Relaxed structures: P63/mmc Mg3BN3(10-12) on P21/c La2SiO5(010)

2 cells of Mg3BN3(10-12) on 2 of La2SiO5(010), with [1-210] along [001]; the film is strained by +4.8% and −2.3% in the plane and −0.9% along its normal. The learned potential PET-MAD placed the film on the substrate, for up to three pairs of terminations. DFT then relaxed up to 6 Å on each side of the interface, with the rest of the substrate held and the rest of the film rigid, and the same atoms of each slab alone.

The strained slab of P63/mmc Mg3BN3(10-12) alone (28 B, 84 Mg and 84 N atoms), relaxed in r2SCAN+rVV10:
196
Lattice="7.0117 0 0 1.0877 17.5877 0 0 0 34.56" pbc="T T F"
N 2.643 9.989 6.744
N 6.149 9.989 6.745
Mg 0.89 9.294 7.172
Mg 4.396 9.294 7.172
Mg 2.679 11.794 7.341
Mg 6.185 11.794 7.341
N 0.917 12.335 8.368
N 4.422 12.335 8.368
N 2.196 3.135 8.623
N 5.702 3.135 8.623
B 2.344 4.426 8.842
B 5.85 4.426 8.842
Mg 0.757 6.722 8.807
Mg 4.263 6.722 8.807
B 1.123 13.548 8.89
B 4.628 13.548 8.89
Mg 0.449 2.422 9.213
Mg 3.955 2.422 9.213
N 2.508 5.728 9.181
N 6.014 5.728 9.181
N 0.833 8.653 9.22
N 4.339 8.653 9.22
N 1.294 14.71 9.511
N 4.8 14.71 9.511
Mg 0.883 10.67 9.733
Mg 4.389 10.67 9.733
Mg 2.583 8.487 10.227
Mg 6.088 8.487 10.227
Mg 1.316 16.649 10.212
Mg 4.822 16.649 10.212
Mg 3.035 14.612 10.554
Mg 6.541 14.612 10.554
N 2.634 10.765 11.069
N 6.14 10.765 11.069
N 3.072 16.691 11.164
N 6.578 16.691 11.164
N 0.361 2.083 11.287
N 3.867 2.083 11.287
Mg 2.47 5.623 11.319
Mg 5.976 5.623 11.319
B 2.801 11.995 11.585
B 6.307 11.995 11.585
B 0.534 3.356 11.678
B 4.039 3.357 11.678
Mg 2.099 1.049 11.858
Mg 5.605 1.049 11.858
N 0.702 4.634 12.056
N 4.208 4.634 12.056
N 2.528 7.541 12.071
N 6.034 7.541 12.071
N 2.966 13.227 12.107
N 6.472 13.227 12.107
Mg 2.591 9.46 12.82
Mg 6.097 9.46 12.82
Mg 0.771 7.122 13.021
Mg 4.277 7.122 13.021
Mg 3.043 15.981 13.075
Mg 6.549 15.981 13.075
Mg 1.209 13.578 13.25
Mg 4.715 13.578 13.25
N 2.047 0.875 14.021
N 5.552 0.875 14.021
N 0.843 9.67 14.016
N 4.349 9.67 14.016
N 1.286 15.511 13.985
N 4.791 15.511 13.985
Mg 0.622 4.414 14.183
Mg 4.128 4.414 14.183
B 2.203 2.138 14.452
B 5.708 2.138 14.452
B 0.993 10.931 14.454
B 4.499 10.931 14.454
Mg 1.363 17.445 14.722
Mg 4.869 17.445 14.722
N 2.356 3.4 14.885
N 5.862 3.4 14.885
N 0.698 6.347 14.921
N 4.203 6.347 14.921
N 1.14 12.193 14.891
N 4.646 12.193 14.891
Mg 0.773 8.281 15.655
Mg 4.279 8.281 15.655
Mg 2.447 5.971 15.863
Mg 5.953 5.971 15.863
Mg 1.22 14.769 15.866
Mg 4.726 14.769 15.866
Mg 2.893 12.461 16.073
Mg 6.399 12.461 16.073
N 2.527 8.553 16.839
N 6.033 8.553 16.839
N 2.969 14.395 16.808
N 6.475 14.395 16.808
N 1.312 17.346 16.844
N 4.818 17.346 16.844
Mg 2.305 3.297 17.006
Mg 5.811 3.297 17.006
B 0.381 1.021 17.276
B 3.886 1.021 17.276
B 2.677 9.815 17.277
B 6.183 9.815 17.277
Mg 3.047 16.328 17.546
Mg 6.553 16.328 17.546
N 0.534 2.283 17.708
N 4.04 2.283 17.708
N 2.381 5.23 17.744
N 5.887 5.23 17.744
N 2.824 11.076 17.714
N 6.33 11.076 17.714
Mg 2.457 7.164 18.478
Mg 5.963 7.164 18.478
Mg 0.625 4.854 18.686
Mg 4.131 4.854 18.686
Mg 2.904 13.653 18.689
Mg 6.41 13.653 18.689
Mg 1.071 11.345 18.896
Mg 4.577 11.345 18.896
N 1.147 13.278 19.631
N 4.653 13.278 19.631
N 0.705 7.436 19.662
N 4.211 7.436 19.662
N 2.996 16.229 19.667
N 6.502 16.229 19.667
Mg 0.483 2.181 19.829
Mg 3.989 2.181 19.829
B 0.855 8.698 20.1
B 4.361 8.698 20.1
B 3.152 17.492 20.099
B 6.658 17.492 20.099
Mg 1.225 15.211 20.369
Mg 4.731 15.211 20.369
N 2.218 1.166 20.531
N 5.723 1.166 20.531
N 1.002 9.959 20.537
N 4.508 9.959 20.537
N 0.559 4.113 20.567
N 4.065 4.113 20.567
Mg 0.635 6.047 21.301
Mg 4.141 6.047 21.301
Mg 2.309 3.737 21.51
Mg 5.815 3.737 21.51
Mg 1.082 12.536 21.512
Mg 4.588 12.536 21.512
Mg 2.762 10.2 21.703
Mg 6.268 10.2 21.703
N 2.383 6.391 22.46
N 5.888 6.391 22.46
N 2.831 12.11 22.481
N 6.337 12.11 22.481
N 1.155 15.037 22.506
N 4.661 15.037 22.506
Mg 2.164 1.033 22.667
Mg 5.67 1.033 22.667
B 1.32 16.316 22.875
B 4.826 16.316 22.875
B 2.551 7.634 22.954
B 6.057 7.634 22.954
Mg 2.891 14.026 23.218
Mg 6.396 14.026 23.218
N 0.39 -0.002 23.294
N 3.896 -0.002 23.294
N 2.269 2.968 23.415
N 5.775 2.968 23.415
N 2.713 8.867 23.459
N 6.219 8.867 23.459
Mg 2.303 5.05 24.041
Mg 5.809 5.05 24.041
Mg 0.519 3.022 24.298
Mg 4.025 3.022 24.298
Mg 2.772 11.152 24.299
Mg 6.277 11.152 24.299
Mg 0.959 8.969 24.749
Mg 4.465 8.969 24.749
N 0.536 4.933 25.104
N 4.042 4.933 25.104
N 1.016 10.959 25.329
N 4.522 10.959 25.329
Mg 1.403 17.124 25.316
Mg 4.909 17.124 25.316
N 2.851 13.898 25.368
N 6.357 13.898 25.368
B 0.714 6.108 25.687
B 4.22 6.108 25.687
Mg 1.094 12.903 25.721
Mg 4.6 12.903 25.721
B 3.019 15.192 25.724
B 6.525 15.192 25.724
N 3.163 16.481 25.954
N 6.669 16.481 25.954
N 0.926 7.336 26.168
N 4.432 7.336 26.168
Mg 2.671 7.857 27.193
Mg 6.176 7.857 27.193
Mg 0.951 10.341 27.362
Mg 4.457 10.341 27.362
N 2.704 9.664 27.847
N 6.21 9.664 27.847
